Relaxed point defects in Tl2Te5O13 (P-1)

Each is one defect in a periodic cell, named by the atoms that it adds and removes. Nearby atoms may have rearranged, and its site needn't be the most stable one. Unless it was free, the lattice is the bulk crystal's, which may come from another functional.

Te in place of one Tl atom (O78Te31Tl11, charge +3), loosely relaxed in r2SCAN+rVV10:
120
Lattice="-9.1845 -8.5173 -0.2194 7.5401 0.4189 10.4964 -11.3229 8.1856 0.0465" pbc="T T T"
Te -9.701 -3.407 0.076
O -16.992 1.397 0.203
O -10.202 1.571 0.212
O -3.153 1.628 0.239
Te -14.129 4.82 0.213
Te -7.231 4.869 0.249
O -12.661 2.815 0.568
O -8.145 -5.577 0.658
O -5.67 2.889 0.661
O -12.407 -4.203 0.996
O -5.697 -4.094 1.094
O -10.293 4.311 1.121
Te -13.118 -1.831 1.227
Te -6.142 -1.721 1.231
Te -10.566 6.364 1.348
O -6.385 0.072 1.705
O -13.596 -0.101 1.806
O 0.7 0.335 1.832
O -10.453 -6.35 1.936
Te -16.425 0.618 2.047
Te -9.504 0.747 1.995
Te -2.641 0.752 1.985
O -14.614 -2.63 2.094
O -8.325 2.221 2.069
O -7.663 -2.376 2.232
O -15.28 2.097 2.189
O -0.797 -2.125 2.33
Te -8.512 -6.466 2.352
O -11.855 -2.238 2.615
O -4.864 -2.097 2.594
Tl -12.982 1.891 2.58
Tl -6.093 2.036 2.67
O -9.323 6.065 2.714
O -6.61 -6.506 2.806
O -10.814 1.73 2.927
O -3.853 1.835 2.887
O -9.022 -4.639 3.063
Tl -11.639 -4.435 3.147
O -2.372 -4.173 3.219
Tl -4.623 -4.228 3.273
Tl -9.235 3.878 3.345
O -6.973 4.041 3.389
O -15.923 0.095 3.927
O -8.833 0.117 3.851
O -2.065 0.142 3.907
Te -8.174 -3.106 4.009
Te -1.401 -2.852 4.171
Te -5.956 5.38 4.235
O -6.609 -4.123 4.266
O -11.212 4.162 4.348
O -4.472 4.162 4.347
O 0.369 1.469 4.43
O -13.346 1.329 4.707
Te -11.643 -1.081 4.788
Te -4.862 -0.902 4.832
O -6.455 1.43 4.79
Te 2.058 -0.847 4.943
O -10.843 -2.821 5.001
O -4.5 -5.553 5.129
O -3.996 -2.588 5.105
O -2.082 2.775 5.099
O -9.007 2.654 5.205
O -8.476 5.64 5.275
O -13.356 -1.552 5.428
Te -15.031 0.933 5.445
Te -8.178 0.964 5.439
Te -1.312 1.075 5.369
O -6.574 -1.438 5.472
O 0.316 -1.239 5.59
O -8.487 -4.212 5.914
O -1.665 -3.996 6.049
Te -6.943 -5.339 6.176
O -6.166 4.286 6.166
Te -11.485 2.977 6.252
Te -4.688 3.071 6.309
O -10.973 -0.236 6.378
O -4.165 -0.009 6.383
O 2.673 0.077 6.495
O -5.976 -3.998 7.048
Tl -3.691 -3.775 7.034
O -10.482 4.292 7.141
O -3.622 4.381 7.132
Tl -8.195 4.477 7.179
Tl -1.32 4.591 7.189
O -9.052 -1.824 7.359
O -2.183 -1.534 7.358
O -3.486 -5.997 7.514
O -6.707 6.65 7.523
O -8.011 2.277 7.65
O -1.113 2.372 7.623
Tl -6.878 -1.936 7.677
Tl -0.047 -1.832 7.771
Tl -4.541 6.444 7.805
O -0.717 -5.786 8.074
O -4.669 -2.049 8.198
O -5.245 2.554 8.198
O 1.653 2.617 8.24
O 2.143 -1.977 8.314
Te -10.349 -0.773 8.254
Te -3.52 -0.549 8.257
Te 3.318 -0.497 8.375
O -13.374 -0.059 8.446
O -2.359 6.279 8.426
O -6.493 0.075 8.503
O 0.365 0.168 8.605
Te -2.298 -6.472 8.917
Te -6.819 1.836 9.057
Te 0.045 1.953 9.08
O -2.878 -4.056 9.202
O -0.45 4.287 9.334
O -7.385 4.197 9.354
O -7.204 -2.815 9.721
O -0.44 -2.774 9.804
O -4.909 5.595 9.878
Te -5.677 -4.79 10.097
O -9.714 -1.556 10.1
O -2.85 -1.289 10.1
Te 1.099 -4.688 10.219
O 3.968 -1.249 10.206
Te -3.489 3.627 10.185

Te in place of one Tl atom (O78Te31Tl11, charge +1), loosely relaxed in r2SCAN+rVV10:
120
Lattice="-9.1845 -8.5173 -0.2194 7.5401 0.4189 10.4964 -11.3229 8.1856 0.0465" pbc="T T T"
Te -9.644 -3.503 0.079
O -16.786 1.334 0.102
O -10.19 1.553 0.219
O -3.271 1.604 0.237
Te -14.125 4.802 0.207
Te -7.237 4.897 0.267
O -8.007 -5.787 0.448
O -12.633 2.82 0.568
O -5.722 2.934 0.643
O -12.448 -4.207 0.985
O -5.713 -4.175 1.087
O -10.269 4.275 1.143
Te -13.043 -1.846 1.25
Te -6.211 -1.758 1.253
Te -10.591 6.406 1.358
O -6.404 0.053 1.691
O -13.415 -0.066 1.77
O -10.535 -6.354 1.899
O 0.614 0.205 1.892
Te -16.168 0.5 1.936
Te -9.492 0.748 2.002
O -14.597 -2.555 2.122
Te -2.658 0.79 2.057
O -15.16 2.08 2.147
O -8.31 2.223 2.066
O -7.781 -2.364 2.166
Te -8.358 -6.551 2.346
O -0.83 -2.161 2.313
Tl -12.937 1.956 2.612
Tl -6.094 2.028 2.648
O -6.375 -6.861 2.7
O -11.843 -2.25 2.657
O -4.983 -2.16 2.652
O -9.346 6.072 2.725
O -10.783 1.746 2.947
O -3.897 1.89 2.944
Tl -11.605 -4.5 3.138
O -9.416 -4.208 3.136
Tl -4.745 -4.311 3.249
O -2.447 -4.153 3.221
Tl -9.234 3.898 3.346
O -6.951 4.062 3.374
O -15.699 -0.04 3.845
O -8.812 0.146 3.856
O -2.074 0.178 3.944
Te -8.342 -2.976 4.032
O -6.842 -4.209 4.138
Te -1.437 -2.861 4.158
Te -5.947 5.403 4.236
O -11.261 4.132 4.3
O -4.431 4.223 4.371
O -13.324 1.37 4.75
Te -11.658 -1.015 4.835
O -6.437 1.447 4.789
O 0.352 1.436 4.773
Te -4.831 -0.908 4.866
Te 1.998 -0.839 4.96
O -4.562 -5.626 5.054
O -10.848 -2.701 5.125
O -4.029 -2.624 5.121
O -8.971 2.681 5.205
O -2.137 2.78 5.216
O -8.484 5.656 5.267
Te -15.03 0.885 5.396
Te -8.149 0.985 5.45
O -13.382 -1.468 5.468
O -6.535 -1.362 5.535
Te -1.357 1.071 5.498
O 0.295 -1.338 5.615
O -8.567 -4.145 5.951
O -1.698 -4.028 6.032
Te -7.058 -5.325 6.09
Te -11.526 2.947 6.233
O -6.167 4.276 6.157
Te -4.657 3.088 6.283
O -11.01 -0.14 6.424
O -4.139 -0.044 6.434
O 2.659 0.068 6.501
O -6.037 -4.001 6.957
Tl -3.738 -3.814 7.026
O -10.502 4.253 7.124
O -3.645 4.42 7.145
Tl -8.209 4.455 7.145
Tl -1.361 4.6 7.218
O -9.06 -1.742 7.377
O -2.22 -1.658 7.406
O -3.561 -6.015 7.519
O -6.707 6.663 7.51
O -7.973 2.262 7.646
Tl -6.894 -1.953 7.676
O -1.195 2.389 7.705
Tl -0.058 -1.874 7.775
Tl -4.547 6.462 7.828
O -0.78 -5.831 8.02
O -4.695 -2.101 8.239
O -5.198 2.535 8.176
O 1.588 2.592 8.183
O 2.14 -1.991 8.302
Te -10.36 -0.726 8.288
Te -3.518 -0.624 8.299
Te 3.316 -0.512 8.378
O -2.364 6.322 8.445
O -13.464 -0.066 8.524
O -6.472 0.063 8.51
O 0.242 0.152 8.617
Te -2.359 -6.452 8.93
Te -6.765 1.831 9.051
Te 0.024 1.951 9.098
O -2.864 -4.098 9.177
O -7.362 4.191 9.33
O -0.468 4.312 9.362
O -7.227 -2.783 9.721
O -0.411 -2.821 9.773
O -4.907 5.586 9.879
Te -5.702 -4.798 10.088
O -9.718 -1.52 10.118
Te 1.191 -4.787 10.151
O -2.837 -1.387 10.15
O 3.964 -1.272 10.197
Te -3.454 3.633 10.203

Te in place of one Tl atom (O78Te31Tl11, charge +2, atomic moments summing to 0.9 μB), loosely relaxed in r2SCAN+rVV10:
120
Lattice="-9.1845 -8.5173 -0.2194 7.5401 0.4189 10.4964 -11.3229 8.1856 0.0465" pbc="T T T"
Te -9.663 -3.456 0.075
O -16.882 1.349 0.158
O -10.206 1.548 0.218
O -3.213 1.62 0.236
Te -14.138 4.808 0.215
Te -7.234 4.88 0.261
O -8.072 -5.696 0.537
O -12.655 2.809 0.575
O -5.698 2.911 0.651
O -12.428 -4.2 0.991
O -5.714 -4.145 1.1
O -10.288 4.277 1.134
Te -13.08 -1.836 1.241
Te -6.201 -1.752 1.25
Te -10.594 6.359 1.349
O -6.407 0.058 1.692
O -13.527 -0.082 1.79
O -10.505 -6.361 1.917
O 0.607 0.231 1.854
Te -16.274 0.533 1.996
Te -9.501 0.741 2.001
Te -2.662 0.772 2.016
O -14.604 -2.597 2.107
O -8.324 2.22 2.066
O -7.759 -2.377 2.188
O -15.224 2.081 2.185
Te -8.447 -6.554 2.348
O -0.833 -2.173 2.309
O -11.848 -2.229 2.639
O -4.957 -2.139 2.641
Tl -12.966 1.923 2.606
Tl -6.1 2.022 2.656
O -9.353 6.055 2.723
O -6.486 -6.761 2.773
O -10.804 1.725 2.944
O -3.882 1.868 2.912
Tl -11.604 -4.455 3.142
O -9.316 -4.364 3.141
O -2.43 -4.171 3.23
Tl -4.711 -4.279 3.274
Tl -9.233 3.879 3.353
O -6.956 4.046 3.382
O -15.798 -0.002 3.891
O -8.816 0.131 3.854
O -2.079 0.154 3.927
Te -8.3 -3.025 4.029
O -6.78 -4.193 4.174
Te -1.425 -2.869 4.162
Te -5.945 5.385 4.237
O -11.245 4.131 4.314
O -4.437 4.195 4.363
O 0.357 1.457 4.56
O -13.344 1.355 4.741
Te -11.656 -1.038 4.826
O -6.44 1.439 4.792
Te -4.834 -0.9 4.853
Te 2.042 -0.858 4.946
O -4.56 -5.603 5.093
O -10.85 -2.747 5.079
O -4.013 -2.609 5.115
O -8.983 2.663 5.211
O -2.125 2.763 5.162
O -8.471 5.633 5.27
Te -15.041 0.904 5.428
Te -8.156 0.97 5.447
Te -1.339 1.072 5.423
O -13.375 -1.501 5.46
O -6.533 -1.379 5.526
O 0.317 -1.293 5.595
O -8.539 -4.164 5.947
O -1.682 -4.018 6.04
Te -7.011 -5.322 6.128
Te -11.509 2.952 6.243
O -6.164 4.276 6.162
Te -4.668 3.078 6.299
O -11 -0.178 6.417
O -4.116 -0.017 6.404
O 2.669 0.067 6.492
O -6.008 -3.991 6.987
Tl -3.713 -3.789 7.034
O -10.492 4.264 7.128
O -3.633 4.401 7.145
Tl -8.203 4.452 7.164
Tl -1.345 4.602 7.217
O -9.059 -1.773 7.378
O -2.195 -1.602 7.386
O -3.53 -6.002 7.514
O -6.707 6.654 7.518
Tl -6.887 -1.941 7.681
O -7.993 2.258 7.655
O -1.151 2.378 7.66
Tl -0.047 -1.857 7.766
Tl -4.547 6.453 7.826
O -0.754 -5.815 8.044
O -4.677 -2.068 8.217
O -5.224 2.549 8.193
O 1.623 2.618 8.217
O 2.143 -1.992 8.301
Te -10.358 -0.745 8.284
Te -3.508 -0.584 8.282
Te 3.314 -0.509 8.375
O -2.365 6.305 8.447
O -13.438 -0.062 8.501
O -6.465 0.069 8.51
O 0.321 0.162 8.593
Te -2.339 -6.457 8.925
Te -6.79 1.829 9.061
Te 0.039 1.949 9.085
O -2.87 -4.077 9.187
O -7.388 4.187 9.351
O -0.466 4.296 9.355
O -7.217 -2.803 9.72
O -0.421 -2.797 9.78
O -4.918 5.578 9.881
Te -5.693 -4.787 10.094
O -9.716 -1.54 10.117
O -2.837 -1.338 10.126
Te 1.154 -4.754 10.189
O 3.958 -1.265 10.204
Te -3.481 3.615 10.196
